Relaxed structures from a DFT study of Au on C's site in SiC (P63mc)

They can include metastable forms and reference structures, such as a clean host or a free molecule. Learned potentials proposed many of the starting structures, and made any amorphous part.

A periodic cell (AuC47Si48, charge +1, net moment 2 μB), relaxed in HSE06:
96
Lattice="0 0 10.0772 9.2335 5.3309 0 0 10.6619 0" pbc="T T T"
Si 0.002 5.327 0
Si 3.093 5.342 0.006
Si 6.159 5.332 0.003
Si 1.542 7.983 0.006
Si 4.606 8.002 0.003
Si 3.075 10.664 0
Si 6.147 10.669 0.004
Si 4.634 13.333 0.006
Si 7.694 13.312 0.004
C 1.588 2.694 1.804
C 7.647 8.021 1.808
C 9.23 15.938 1.807
C 0 5.323 1.894
C 3.087 5.34 1.889
C 6.161 5.333 1.895
C 1.538 7.99 1.891
C 4.611 8.002 1.887
C 3.071 10.666 1.894
C 6.15 10.661 1.89
C 4.628 13.33 1.89
C 7.694 13.316 1.888
Si 9.23 7.107 2.101
Si 3.087 1.786 2.503
Si 1.552 4.449 2.504
Si 4.619 4.444 2.518
Si 3.077 7.114 2.516
Si 6.147 7.112 2.505
Si 1.529 9.768 2.502
Si 4.61 9.775 2.518
Si 7.687 9.768 2.503
Si 6.157 12.433 2.516
Si 9.231 12.432 2.518
Si 7.692 15.09 2.506
Au 0.068 1.786 4.366
C 4.619 4.446 4.413
C 1.586 4.526 4.406
C 3.074 7.135 4.407
C 6.087 7.104 4.41
C 1.527 9.764 4.41
C 4.601 9.778 4.413
C 7.683 9.771 4.411
C 3.147 12.444 4.406
C 6.161 12.412 4.407
C 9.228 12.425 4.414
C 7.641 15.023 4.409
Si 0.006 5.325 5.043
Si 6.145 5.322 5.043
Si 3.113 5.381 5.041
Si 1.533 7.967 5.042
Si 4.568 8.017 5.042
Si 3.07 10.671 5.043
Si 6.124 10.67 5.042
Si 4.665 13.334 5.041
Si 7.677 13.264 5.042
Si 1.867 2.877 5.189
Si 7.424 8.099 5.171
Si 9.166 15.675 5.18
C 0.002 5.329 6.923
C 3.092 5.344 6.927
C 6.155 5.329 6.924
C 1.539 7.986 6.925
C 4.607 8.004 6.926
C 3.076 10.663 6.923
C 6.148 10.664 6.925
C 4.634 13.331 6.926
C 7.694 13.311 6.927
C 1.588 2.696 7.01
C 7.664 8.008 6.99
C 9.227 15.95 6.997
Si 0.008 3.568 7.561
Si 3.133 3.585 7.594
Si 1.548 6.213 7.563
Si 4.622 6.23 7.565
Si 7.679 6.207 7.568
Si 0.001 8.831 7.591
Si 3.069 8.885 7.564
Si 6.115 8.909 7.588
Si 1.553 11.547 7.558
Si 7.691 11.54 7.564
Si 4.615 11.558 7.563
Si 6.168 14.212 7.565
C 0.003 3.557 9.442
C 7.692 6.217 9.445
C 6.124 8.905 9.449
C 1.543 11.55 9.44
C 3.125 3.58 9.456
C 1.546 6.21 9.456
C 4.627 6.23 9.456
C 0.003 8.842 9.452
C 3.07 8.887 9.455
C 7.693 11.54 9.455
C 4.613 11.558 9.456
C 6.171 14.218 9.456
Si 1.575 2.686 10.012
Si 7.666 8.013 10.015
Si 0 10.626 10.014

A periodic cell (AuC47Si48, net moment 3 μB), relaxed in HSE06:
96
Lattice="0 0 10.0772 9.2335 5.3309 0 0 10.6619 0" pbc="T T T"
Si 4.631 2.673 0.006
Si 0.001 5.323 0.001
Si 3.092 5.338 0.006
Si 6.163 5.335 0.002
Si 1.54 7.98 0.005
Si 4.604 8.004 0.005
Si 3.072 10.665 0.001
Si 6.143 10.67 0.005
Si 7.696 13.312 0.005
C 1.582 2.69 1.811
C 7.649 8.021 1.808
C 0 10.609 1.808
C 4.626 2.67 1.888
C 0 5.322 1.894
C 3.087 5.335 1.888
C 6.164 5.335 1.895
C 1.54 7.985 1.887
C 4.608 8.001 1.888
C 3.07 10.665 1.893
C 6.146 10.667 1.887
C 7.695 13.316 1.888
Si 9.23 7.106 2.17
Si 3.082 1.785 2.51
Si 1.548 4.441 2.511
Si 4.622 4.445 2.52
Si -0.001 7.1 2.52
Si 3.078 7.107 2.521
Si 6.149 7.117 2.511
Si 1.533 9.761 2.51
Si 4.61 9.776 2.52
Si 7.682 9.773 2.51
Si 6.155 12.438 2.521
Si 7.7 15.094 2.511
Au 0.001 1.777 4.412
C 4.631 4.45 4.414
C 1.587 4.512 4.408
C 0 7.092 4.413
C 3.08 7.107 4.409
C 6.072 7.119 4.409
C 1.58 9.688 4.408
C 4.604 9.781 4.413
C 7.641 9.849 4.408
C 3.165 12.444 4.408
C 6.158 12.44 4.409
C 7.663 15.027 4.409
Si 0 5.321 5.035
Si 6.167 5.337 5.035
Si 3.117 5.364 5.039
Si 1.552 7.939 5.039
Si 4.567 8.013 5.038
Si 3.071 10.664 5.035
Si 6.114 10.7 5.039
Si 4.668 13.344 5.039
Si 7.685 13.276 5.038
Si 1.829 2.83 5.156
Si 7.411 8.166 5.154
Si 0.007 10.33 5.154
C 0.001 5.327 6.921
C 3.093 5.34 6.927
C 6.16 5.332 6.921
C 1.541 7.978 6.927
C 4.603 8.004 6.927
C 3.076 10.663 6.921
C 6.141 10.671 6.927
C 4.633 13.335 6.927
C 7.695 13.311 6.927
C 1.585 2.691 6.998
C 7.651 8.023 6.997
C 0.002 10.609 6.997
Si 0.002 3.562 7.554
Si 3.124 3.579 7.587
Si 1.547 6.208 7.561
Si 4.624 6.23 7.561
Si 7.69 6.215 7.552
Si 0.003 8.834 7.586
Si 3.067 8.884 7.561
Si 6.114 8.911 7.586
Si 1.548 11.546 7.554
Si 7.69 11.54 7.561
Si 4.612 11.561 7.561
Si 6.17 14.215 7.561
C 0.002 3.556 9.44
C 7.695 6.218 9.438
C 1.543 11.549 9.44
C 3.119 3.576 9.454
C 1.545 6.207 9.455
C 4.627 6.229 9.455
C 0.002 8.84 9.452
C 3.067 8.887 9.455
C 6.118 8.908 9.452
C 7.692 11.539 9.454
C 4.61 11.56 9.455
C 6.17 14.218 9.455
Si 1.569 2.682 10.022
Si 7.666 8.013 10.02
Si 0.001 10.627 10.02

A periodic cell (AuC47Si48, charge +3), relaxed in DD-RSH-CAM:
96
Lattice="0 0 10.0772 9.2335 5.3309 0 0 10.6619 0" pbc="T T T"
Si 0.002 5.334 0.001
Si 3.087 5.343 0.006
Si 6.154 5.328 0.002
Si 1.547 7.984 0.005
Si 4.604 7.996 0.006
Si 3.083 10.659 0.001
Si 6.15 10.673 0.005
Si 4.632 13.327 0.006
Si 7.69 13.314 0.006
C 1.569 2.681 1.847
C 7.667 8.011 1.847
C 0.001 10.628 1.847
C 4.623 2.668 1.891
C 0.001 5.327 1.898
C 3.085 5.333 1.891
C 6.16 5.332 1.899
C 1.539 7.99 1.89
C 4.614 8 1.891
C 3.076 10.663 1.897
C 6.151 10.662 1.89
C 7.697 13.321 1.891
Si 0.001 1.776 2.089
Si 4.618 4.442 2.517
Si 1.548 4.457 2.5
Si 0 7.105 2.517
Si 3.078 7.108 2.509
Si 6.138 7.106 2.501
Si 1.548 9.757 2.499
Si 4.615 9.773 2.517
Si 7.686 9.787 2.499
Si 3.096 12.437 2.5
Si 6.157 12.436 2.509
Si 7.685 15.088 2.502
C 4.627 4.447 4.415
C 1.56 4.479 4.408
C 0 7.098 4.415
C 3.078 7.112 4.403
C 6.114 7.107 4.41
Au 9.227 7.106 4.412
C 1.565 9.738 4.407
C 4.61 9.776 4.415
C 7.678 9.811 4.407
C 3.121 12.436 4.407
C 6.159 12.434 4.403
C 7.674 15.066 4.41
Si 3.12 5.367 5.049
Si 1.55 7.941 5.05
Si 4.562 8.013 5.048
Si 6.114 10.699 5.05
Si 4.669 13.344 5.049
Si 7.684 13.27 5.048
Si 0.002 5.34 5.057
Si 6.15 5.326 5.059
Si 3.088 10.657 5.057
Si 1.885 2.863 5.187
Si 7.346 8.199 5.188
Si 0.003 10.261 5.186
C 0.002 5.334 6.929
C 3.087 5.337 6.93
C 6.154 5.328 6.93
C 1.541 7.986 6.929
C 4.609 7.999 6.929
C 3.083 10.659 6.929
C 6.149 10.667 6.929
C 4.628 13.33 6.93
C 7.694 13.316 6.929
C 1.559 2.675 6.972
C 7.678 8.007 6.973
C 0.002 10.64 6.972
Si 0.003 3.581 7.565
Si 3.131 3.583 7.598
Si 1.546 6.214 7.572
Si 4.621 6.227 7.572
Si 7.673 6.205 7.565
Si 0.002 8.826 7.596
Si 3.073 8.883 7.571
Si 6.108 8.913 7.596
Si 1.566 11.536 7.565
Si 7.692 11.544 7.571
Si 4.617 11.557 7.572
Si 6.165 14.213 7.572
C 0.003 3.556 9.446
C 7.696 6.218 9.445
C 1.544 11.549 9.446
C 3.105 3.568 9.463
C 1.544 6.213 9.459
C 4.624 6.225 9.459
C 0.002 8.856 9.461
C 3.074 8.886 9.459
C 6.133 8.898 9.461
C 7.695 11.543 9.459
C 4.615 11.556 9.459
C 6.165 14.217 9.459
Si 1.566 2.679 10.014
Si 7.671 8.01 10.014
Si 0.001 10.632 10.014

A periodic cell (AuC47Si48, charge +2, net moment 1 μB), relaxed in DD-RSH-CAM:
96
Lattice="0 0 10.0772 9.2335 5.3309 0 0 10.6619 0" pbc="T T T"
Si 3.087 5.338 0
Si 6.154 5.327 0
Si 1.541 7.979 0.003
Si 4.601 7.997 0.003
Si 6.143 10.669 0.003
Si 4.629 13.328 0
Si 7.69 13.31 0.003
C 1.598 2.698 1.797
C 7.644 8.022 1.806
C 9.232 15.933 1.807
C 3.084 5.333 1.887
C 6.16 5.331 1.895
C 1.537 7.986 1.889
C 4.61 7.998 1.889
C 3.071 10.662 1.893
C 6.148 10.662 1.888
C 9.232 10.653 1.893
C 4.624 13.328 1.887
C 7.694 13.317 1.89
Si 0.009 1.781 2.004
Si 1.548 4.445 2.494
Si 4.618 4.441 2.513
Si 3.076 7.107 2.507
Si 6.146 7.11 2.498
Si 1.535 9.761 2.497
Si 4.61 9.772 2.514
Si 7.683 9.773 2.497
Si 3.086 12.442 2.494
Si 6.155 12.434 2.507
Si 9.231 12.431 2.514
Si 7.693 15.091 2.498
Au 9.21 7.091 4.29
C 4.622 4.444 4.41
C 1.551 4.462 4.405
C 3.074 7.109 4.402
C 6.123 7.105 4.41
C 1.55 9.747 4.408
C 4.605 9.774 4.412
C 7.679 9.792 4.408
C 3.102 12.435 4.404
C 6.155 12.43 4.401
C 9.23 12.425 4.412
C 7.678 15.074 4.41
Si 6.15 5.325 5.05
Si 3.108 5.355 5.04
Si 1.542 7.95 5.043
Si 4.571 8.008 5.042
Si 3.079 10.657 5.048
Si 6.118 10.685 5.043
Si 9.232 10.661 5.048
Si 4.653 13.338 5.04
Si 7.684 13.278 5.042
Si 1.814 2.822 5.184
Si 7.398 8.162 5.205
Si 9.23 15.65 5.207
C 3.083 5.334 6.92
C 6.151 5.325 6.925
C 1.538 7.982 6.924
C 4.604 7.997 6.923
C 3.076 10.657 6.923
C 6.144 10.664 6.923
C 9.231 10.659 6.923
C 4.624 13.327 6.92
C 7.69 13.312 6.923
C 1.562 2.676 6.982
C 7.66 8.01 7
C 9.23 15.952 7.001
Si 3.127 3.579 7.584
Si 1.543 6.209 7.564
Si 4.617 6.224 7.565
Si 7.672 6.204 7.571
Si 3.068 8.879 7.565
Si 6.103 8.911 7.594
Si 9.231 8.904 7.567
Si 1.557 11.534 7.567
Si 7.687 11.54 7.565
Si 4.612 11.555 7.564
Si 6.162 14.209 7.565
Si 9.232 14.152 7.595
C 0 3.556 9.441
C 3.115 3.573 9.442
C 7.69 6.214 9.444
C 1.543 11.546 9.441
C 1.543 6.208 9.454
C 4.622 6.225 9.455
C 0 8.838 9.451
C 3.067 8.883 9.454
C 6.117 8.904 9.45
C 7.69 11.538 9.454
C 4.61 11.556 9.454
C 6.165 14.214 9.455
Si 1.574 2.683 10.001
Si 7.659 8.013 10.005
Si 9.232 15.951 10.006
Si 3.076 10.659 10.075
Si 9.232 10.659 10.075

A periodic cell (AuC47Si48, charge +1), relaxed in DD-RSH-CAM:
96
Lattice="0 0 10.0772 9.2335 5.3309 0 0 10.6619 0" pbc="T T T"
Si 6.152 5.329 0.006
Si 1.536 7.978 0.012
Si 4.598 8.001 0.01
Si 3.069 10.661 0.001
Si 6.138 10.668 0.012
Si 9.229 10.655 0.001
Si 7.689 13.309 0.011
C 1.639 2.723 1.749
C 7.64 8.027 1.792
C -0.001 10.6 1.794
C 3.086 5.339 1.886
C 6.16 5.333 1.901
C 1.537 7.989 1.898
C 4.609 8.001 1.895
C 3.066 10.665 1.896
C 6.148 10.664 1.898
C 9.23 10.651 1.897
C 4.628 13.331 1.886
C 7.694 13.319 1.896
Si 0.051 1.808 2.007
Si 3.081 1.789 2.49
Si 1.551 4.439 2.49
Si 4.617 4.443 2.515
Si 3.075 7.11 2.514
Si 6.155 7.116 2.502
Si 1.521 9.772 2.509
Si 4.606 9.776 2.519
Si 7.684 9.759 2.509
Si 6.155 12.436 2.514
Si 9.23 12.429 2.519
Si 7.701 15.1 2.503
Au 9.157 7.063 4.248
C 4.615 4.441 4.412
C 1.545 4.458 4.403
C 3.066 7.112 4.407
C 6.117 7.103 4.416
C 1.528 9.76 4.421
C 4.596 9.773 4.416
C 7.677 9.77 4.421
C 3.093 12.436 4.403
C 6.151 12.425 4.407
C 9.223 12.421 4.417
C 7.671 15.072 4.417
Si 6.145 5.325 5.049
Si 3.095 5.351 5.037
Si 1.529 7.96 5.047
Si 4.571 8.006 5.045
Si 3.065 10.659 5.046
Si 6.119 10.672 5.046
Si 9.225 10.652 5.047
Si 4.642 13.332 5.037
Si 7.68 13.283 5.045
Si 1.751 2.788 5.146
Si 7.416 8.126 5.245
Si 9.207 15.688 5.247
C 3.077 5.335 6.916
C 6.146 5.325 6.929
C 1.531 7.978 6.929
C 4.596 7.997 6.928
C 3.068 10.656 6.925
C 6.136 10.663 6.928
C 9.224 10.656 6.926
C 4.62 13.324 6.916
C 7.684 13.309 6.929
C 1.55 2.671 6.964
C 7.636 8.017 7.044
C 9.222 15.931 7.045
Si 3.117 3.576 7.564
Si 1.537 6.207 7.565
Si 4.611 6.223 7.566
Si 7.669 6.204 7.587
Si 3.059 8.878 7.568
Si 6.093 8.912 7.608
Si 9.223 8.899 7.571
Si 1.546 11.533 7.571
Si 7.679 11.537 7.568
Si 4.605 11.554 7.565
Si 9.226 14.146 7.609
Si 6.156 14.208 7.566
C 0 3.558 9.441
C 3.121 3.579 9.417
C 1.542 11.548 9.441
C 1.54 6.207 9.457
C 4.62 6.228 9.458
C 7.682 6.212 9.454
C 3.061 8.884 9.46
C 6.104 8.911 9.459
C 7.685 11.536 9.459
C 4.606 11.557 9.457
C 6.165 14.214 9.458
C 9.23 14.158 9.459
Si 1.582 2.69 9.991
Si 7.656 8.012 10.014
Si 9.228 15.952 10.015
Si 4.624 2.67 10.075
Si 3.086 5.335 10.075

A periodic cell (AuC47Si48, net moment 1 μB), relaxed in DD-RSH-CAM:
96
Lattice="0 0 10.0772 9.2335 5.3309 0 0 10.6619 0" pbc="T T T"
Si 4.634 2.676 0.003
Si 0.003 5.324 0.002
Si 3.097 5.34 0.003
Si 6.163 5.334 0.007
Si 1.541 7.982 0.011
Si 4.608 8.006 0.009
Si 3.074 10.667 0.001
Si 6.146 10.669 0.011
Si 7.699 13.312 0.009
C 1.632 2.718 1.756
C 7.644 8.029 1.79
C 0.004 10.596 1.787
C 0.003 5.321 1.896
C 3.094 5.344 1.888
C 6.167 5.336 1.9
C 1.542 7.992 1.897
C 4.614 8.003 1.893
C 3.072 10.668 1.896
C 6.155 10.664 1.897
C 4.637 13.332 1.888
C 7.699 13.319 1.893
Si 0.037 1.794 2.053
Si 3.085 1.794 2.499
Si 1.559 4.44 2.5
Si 4.624 4.446 2.519
Si 0.001 7.1 2.521
Si 3.081 7.116 2.519
Si 6.163 7.119 2.512
Si 1.521 9.778 2.51
Si 4.611 9.777 2.521
Si 7.692 9.754 2.511
Si 6.163 12.434 2.519
Si 7.707 15.101 2.511
Au 0.009 1.775 4.291
C 4.618 4.444 4.413
C 1.58 4.51 4.404
C 3.066 7.133 4.41
C 6.08 7.104 4.417
C 1.515 9.776 4.419
C 4.597 9.777 4.417
C 7.686 9.752 4.42
C 3.144 12.443 4.404
C 6.163 12.41 4.41
C 9.226 12.421 4.417
C 7.646 15.028 4.416
Si 0.005 5.315 5.04
Si 6.148 5.324 5.041
Si 3.104 5.372 5.037
Si 1.525 7.975 5.043
Si 4.567 8.013 5.043
Si 3.063 10.674 5.04
Si 6.129 10.66 5.043
Si 4.658 13.33 5.037
Si 7.68 13.271 5.043
Si 1.812 2.834 5.163
Si 7.435 8.071 5.212
Si 9.158 15.721 5.21
C 0 5.326 6.923
C 3.09 5.345 6.92
C 6.154 5.329 6.926
C 1.538 7.984 6.927
C 4.603 8.004 6.93
C 3.074 10.663 6.923
C 6.145 10.665 6.927
C 4.634 13.329 6.92
C 7.693 13.309 6.929
C 1.583 2.692 6.998
C 7.645 8.015 7.03
C 9.225 15.937 7.028
Si 0.004 3.564 7.563
Si 3.129 3.582 7.574
Si 1.547 6.211 7.562
Si 4.62 6.23 7.565
Si 7.68 6.209 7.579
Si 0 8.827 7.598
Si 3.066 8.884 7.565
Si 6.109 8.912 7.599
Si 1.549 11.547 7.561
Si 7.689 11.538 7.566
Si 4.614 11.559 7.562
Si 6.167 14.212 7.565
C 0.006 3.561 9.439
C 3.137 3.587 9.431
C 7.69 6.215 9.45
C 1.548 11.551 9.437
C 1.548 6.21 9.457
C 4.63 6.233 9.458
C 0.005 8.832 9.452
C 3.068 8.888 9.458
C 6.115 8.913 9.453
C 7.693 11.539 9.458
C 4.614 11.561 9.457
C 6.175 14.218 9.458
Si 1.588 2.693 9.998
Si 7.667 8.014 10.018
Si 0.002 10.626 10.017

A periodic cell (AuC47Si48, charge -1), relaxed in DD-RSH-CAM:
96
Lattice="0 0 10.0772 9.2335 5.3309 0 0 10.6619 0" pbc="T T T"
Si 4.636 2.677 0.008
Si 0.002 5.321 0.001
Si 3.099 5.34 0.008
Si 6.165 5.335 0.006
Si 1.539 7.982 0.008
Si 4.609 8.007 0.007
Si 3.07 10.667 0
Si 6.145 10.666 0.009
Si 7.7 13.312 0.006
C 1.612 2.706 1.767
C 7.641 8.023 1.792
C 9.231 15.922 1.784
C 0 5.319 1.894
C 3.091 5.344 1.89
C 6.165 5.335 1.897
C 1.539 7.99 1.895
C 4.611 8.002 1.889
C 3.068 10.666 1.893
C 6.152 10.66 1.894
C 4.635 13.329 1.891
C 7.696 13.314 1.888
Si 0.014 1.775 2.117
Si 3.079 1.794 2.507
Si 1.555 4.436 2.509
Si 4.622 4.445 2.521
Si 3.078 7.116 2.525
Si 6.159 7.117 2.515
Si 7.69 9.747 2.513
Si 1.513 9.778 2.51
Si 4.607 9.775 2.522
Si 6.161 12.43 2.525
Si 9.231 12.428 2.522
Si 7.703 15.095 2.513
Au 0.091 1.816 4.356
C 4.617 4.446 4.413
C 1.6 4.558 4.4
C 6.053 7.104 4.413
C 3.065 7.151 4.413
C 7.686 9.734 4.419
C 1.497 9.786 4.416
C 4.591 9.78 4.416
C 3.18 12.442 4.4
C 6.168 12.397 4.413
C 9.224 12.418 4.416
C 7.622 14.995 4.409
Si 0.008 5.303 5.033
Si 6.146 5.324 5.032
Si 3.107 5.382 5.038
Si 1.518 7.985 5.038
Si 4.563 8.021 5.041
Si 6.132 10.649 5.04
Si 3.051 10.684 5.033
Si 4.66 13.329 5.037
Si 7.678 13.258 5.039
Si 1.875 2.883 5.188
Si 7.451 8.02 5.182
Si 9.11 15.75 5.172
C 0.001 5.323 6.92
C 6.153 5.328 6.922
C 3.093 5.351 6.925
C 1.536 7.985 6.924
C 4.604 8.007 6.93
C 3.071 10.665 6.919
C 6.145 10.662 6.926
C 4.64 13.329 6.924
C 7.695 13.307 6.928
C 1.602 2.703 7.038
C 7.645 8.01 7.016
C 9.22 15.938 7.01
Si 1.542 0.894 7.551
Si 0.009 3.554 7.555
Si 3.131 3.584 7.579
Si 1.548 6.21 7.559
Si 4.621 6.232 7.564
Si 7.683 6.21 7.569
Si 0.001 8.835 7.586
Si 3.064 8.887 7.56
Si 6.116 8.908 7.59
Si 7.69 11.535 7.561
Si 4.613 11.56 7.558
Si 6.169 14.21 7.563
C 0.005 3.56 9.437
C 3.145 3.591 9.445
C 7.69 6.215 9.444
C 0.005 8.834 9.445
C 6.119 8.911 9.449
C 1.546 11.549 9.434
C 1.548 6.208 9.456
C 4.632 6.235 9.457
C 3.068 8.887 9.455
C 7.693 11.537 9.455
C 4.613 11.561 9.456
C 6.178 14.218 9.457
Si 1.585 2.691 10.006
Si 7.672 8.01 10.024
Si 0.002 10.629 10.019

A periodic cell (AuC47Si48, charge -2, net moment 1 μB), relaxed in DD-RSH-CAM:
96
Lattice="0 0 10.0772 9.2335 5.3309 0 0 10.6619 0" pbc="T T T"
Si 4.63 2.678 0.006
Si -0.001 5.318 -0.001
Si 3.095 5.336 0.006
Si 6.168 5.338 0.002
Si 1.536 7.98 0.006
Si 4.606 8.008 0.005
Si 3.065 10.669 -0.001
Si 6.14 10.668 0.006
Si 7.699 13.312 0.005
C 1.601 2.701 1.775
C 7.637 8.026 1.786
C 9.231 15.927 1.786
C 3.087 5.34 1.887
C 6.165 5.337 1.893
C 1.539 7.985 1.889
C 4.606 8.001 1.886
C 9.23 10.649 1.89
C 3.065 10.666 1.89
C 6.146 10.667 1.889
C 4.629 13.331 1.887
C 7.693 13.315 1.886
Si 0.004 1.779 2.16
Si 3.07 1.791 2.512
Si 1.547 4.428 2.513
Si 4.622 4.446 2.521
Si 3.077 7.11 2.527
Si 6.159 7.122 2.515
Si 1.516 9.772 2.516
Si 4.605 9.777 2.521
Si 7.682 9.753 2.517
Si 6.156 12.437 2.527
Si 9.23 12.428 2.521
Si 7.707 15.1 2.516
Au 0.053 1.806 4.383
C 1.599 4.545 4.4
C 4.628 4.45 4.412
C 3.074 7.123 4.412
C 6.046 7.117 4.407
C 1.547 9.708 4.412
C 4.592 9.783 4.412
C 7.641 9.812 4.413
C 3.193 12.44 4.399
C 6.164 12.426 4.412
C 9.229 12.414 4.412
C 7.644 15.003 4.406
Si 6.169 5.339 5.023
Si 3.111 5.366 5.034
Si 1.535 7.954 5.034
Si 4.565 8.019 5.033
Si 9.232 10.631 5.024
Si 3.05 10.676 5.024
Si 6.118 10.68 5.034
Si 4.662 13.34 5.034
Si 7.686 13.271 5.033
Si 1.856 2.851 5.165
Si 7.441 8.091 5.154
Si 9.187 15.722 5.153
C 3.093 5.347 6.923
C 6.157 5.332 6.916
C 1.538 7.976 6.924
C 4.6 8.007 6.926
C 3.069 10.665 6.915
C 6.138 10.67 6.924
C 9.231 10.653 6.916
C 4.638 13.332 6.923
C 7.694 13.307 6.926
C 1.596 2.699 7.026
C 7.638 8.023 7.012
C 9.228 15.93 7.011
Si 1.536 0.893 7.544
Si 0.003 3.549 7.544
Si 7.693 6.218 7.548
Si 3.123 3.58 7.571
Si 1.547 6.206 7.555
Si 4.622 6.232 7.557
Si 0.001 8.837 7.579
Si 3.062 8.884 7.556
Si 6.116 8.91 7.58
Si 7.686 11.536 7.556
Si 4.609 11.563 7.555
Si 6.169 14.213 7.557
C 0.002 3.559 9.432
C 3.137 3.588 9.442
C 7.691 6.217 9.433
C 0.003 8.831 9.445
C 6.111 8.914 9.445
C 1.544 11.549 9.431
C 1.546 6.205 9.453
C 4.63 6.234 9.454
C 3.064 8.887 9.452
C 7.69 11.537 9.452
C 4.607 11.563 9.453
C 6.175 14.22 9.454
Si 1.575 2.686 10.012
Si 7.668 8.011 10.021
Si 0 10.631 10.022

A periodic cell (AuC47Si48, charge -3), relaxed in DD-RSH-CAM:
96
Lattice="0 0 10.0772 9.2335 5.3309 0 0 10.6619 0" pbc="T T T"
Si 4.627 2.679 0.003
Si 3.094 5.333 0.003
Si 1.535 7.976 0.002
Si 4.604 8.01 0.002
Si 6.136 10.668 0.002
Si 7.701 13.31 0.003
C 1.588 2.693 1.786
C 7.638 8.025 1.779
C 9.231 15.931 1.783
C 4.626 2.67 1.883
C 3.087 5.335 1.883
C 6.168 5.337 1.886
C 1.542 7.981 1.883
C 4.603 8 1.882
C 9.231 10.646 1.885
C 3.064 10.666 1.885
C 6.144 10.672 1.882
C 7.693 13.314 1.882
Si 9.227 7.108 2.213
Si 3.063 1.79 2.514
Si 1.542 4.421 2.515
Si 4.625 4.447 2.519
Si 3.078 7.105 2.528
Si 6.161 7.125 2.513
Si 1.518 9.768 2.518
Si 4.604 9.778 2.519
Si 7.679 9.756 2.518
Si 6.154 12.441 2.528
Si 9.232 12.425 2.519
Si 7.713 15.101 2.514
Au 0.016 1.787 4.422
C 1.605 4.535 4.398
C 4.643 4.456 4.409
C 0.002 7.076 4.408
C 3.087 7.101 4.41
C 6.048 7.132 4.399
C 1.593 9.641 4.402
C 4.591 9.789 4.407
C 7.606 9.881 4.401
C 3.202 12.445 4.397
C 6.161 12.45 4.41
C 7.664 15.005 4.4
Si 3.121 5.355 5.029
Si 6.196 5.355 5.012
Si 1.552 7.925 5.029
Si 4.573 8.021 5.025
Si 9.227 10.621 5.013
Si 3.045 10.674 5.014
Si 6.103 10.706 5.028
Si 7.696 13.279 5.025
Si 4.666 13.352 5.029
Si 1.831 2.825 5.142
Si 7.443 8.16 5.128
Si 0.023 10.362 5.13
C 3.097 5.344 6.92
C 6.163 5.335 6.908
C 1.542 7.968 6.922
C 4.599 8.006 6.921
C 3.069 10.664 6.91
C 6.133 10.677 6.921
C 9.232 10.65 6.909
C 4.639 13.336 6.92
C 7.696 13.306 6.922
C 1.596 2.696 7.014
C 7.636 8.032 7.008
C 0.003 10.592 7.009
Si 1.532 0.892 7.533
Si 0.001 3.543 7.531
Si 1.548 6.201 7.55
Si 4.625 6.232 7.549
Si 7.705 6.224 7.526
Si 3.061 8.882 7.549
Si 7.686 11.536 7.549
Si 6.173 14.215 7.549
Si 3.119 3.577 7.563
Si 0.004 8.838 7.568
Si 6.118 8.91 7.567
Si 4.607 11.566 7.55
C 0 3.557 9.426
C 3.131 3.584 9.441
C 1.546 6.201 9.448
C 4.629 6.233 9.449
C 7.693 6.217 9.421
C 0.003 8.826 9.441
C 3.062 8.887 9.447
C 6.106 8.916 9.44
C 1.542 11.548 9.427
C 7.689 11.535 9.447
C 4.604 11.565 9.448
C 6.175 14.219 9.449
Si 1.567 2.681 10.02
Si 7.666 8.01 10.017
Si 9.232 15.962 10.02
Si 0 5.313 10.073
Si 6.172 5.34 10.073
Si 3.062 10.67 10.073

A periodic cell (AuC47Si48, charge -1, net moment 2 μB), relaxed in DD-RSH-CAM:
96
Lattice="0 0 10.0772 9.2335 5.3309 0 0 10.6619 0" pbc="T T T"
Si 4.629 2.676 0.008
Si 0.001 5.321 0.003
Si 3.094 5.335 0.008
Si 6.166 5.336 0.005
Si 1.538 7.979 0.009
Si 4.605 8.007 0.009
Si 3.07 10.667 0.003
Si 6.141 10.669 0.008
Si 7.699 13.311 0.009
C 1.607 2.704 1.781
C 7.63 8.033 1.78
C 0 10.587 1.781
C 0 5.319 1.896
C 3.087 5.336 1.891
C 6.167 5.337 1.897
C 1.542 7.985 1.892
C 4.608 8 1.892
C 3.068 10.666 1.896
C 6.148 10.669 1.891
C 4.628 13.331 1.891
C 7.695 13.316 1.892
Si 0.002 1.778 2.095
Si 3.072 1.79 2.513
Si 1.548 4.429 2.513
Si 4.624 4.446 2.522
Si 0 7.098 2.523
Si 3.078 7.107 2.524
Si 6.161 7.123 2.514
Si 1.523 9.769 2.515
Si 4.609 9.777 2.523
Si 7.683 9.76 2.515
Si 6.156 12.439 2.524
Si 7.71 15.101 2.514
Au 9.231 7.107 4.322
C 4.63 4.449 4.415
C 1.581 4.499 4.413
C 0 7.09 4.416
C 3.081 7.107 4.412
C 6.085 7.12 4.415
C 1.572 9.698 4.415
C 4.603 9.781 4.416
C 7.645 9.836 4.414
C 3.152 12.444 4.412
C 6.158 12.44 4.412
C 7.671 15.039 4.415
Si 6.171 5.339 5.034
Si 3.111 5.357 5.038
Si 1.549 7.947 5.039
Si 4.577 8.012 5.038
Si 9.232 10.646 5.034
Si 3.066 10.667 5.034
Si 6.119 10.693 5.039
Si 4.658 13.342 5.038
Si 7.689 13.285 5.038
Si 1.79 2.807 5.172
Si 7.448 8.144 5.177
Si 0.007 10.375 5.176
C 0 5.325 6.922
C 3.093 5.341 6.925
C 6.159 5.332 6.922
C 1.542 7.976 6.928
C 4.602 8.004 6.927
C 3.074 10.663 6.922
C 6.14 10.673 6.927
C 4.634 13.334 6.925
C 7.695 13.31 6.927
C 1.59 2.693 7.014
C 7.643 8.026 7.02
C 0.001 10.602 7.019
Si 0.002 3.559 7.559
Si 3.125 3.58 7.583
Si 1.548 6.207 7.562
Si 4.623 6.23 7.562
Si 7.691 6.216 7.559
Si 0.003 8.832 7.587
Si 3.066 8.883 7.562
Si 6.112 8.912 7.587
Si 1.545 11.547 7.559
Si 7.688 11.539 7.562
Si 4.611 11.562 7.562
Si 6.17 14.214 7.562
C 0.002 3.56 9.439
C 3.13 3.583 9.444
C 7.691 6.216 9.438
C 0.003 8.827 9.446
C 6.108 8.916 9.446
C 1.546 11.548 9.439
C 1.547 6.205 9.457
C 4.628 6.232 9.458
C 3.065 8.887 9.457
C 7.691 11.537 9.457
C 4.609 11.563 9.457
C 6.173 14.218 9.458
Si 1.573 2.684 10.017
Si 7.662 8.015 10.016
Si 0.001 10.624 10.017
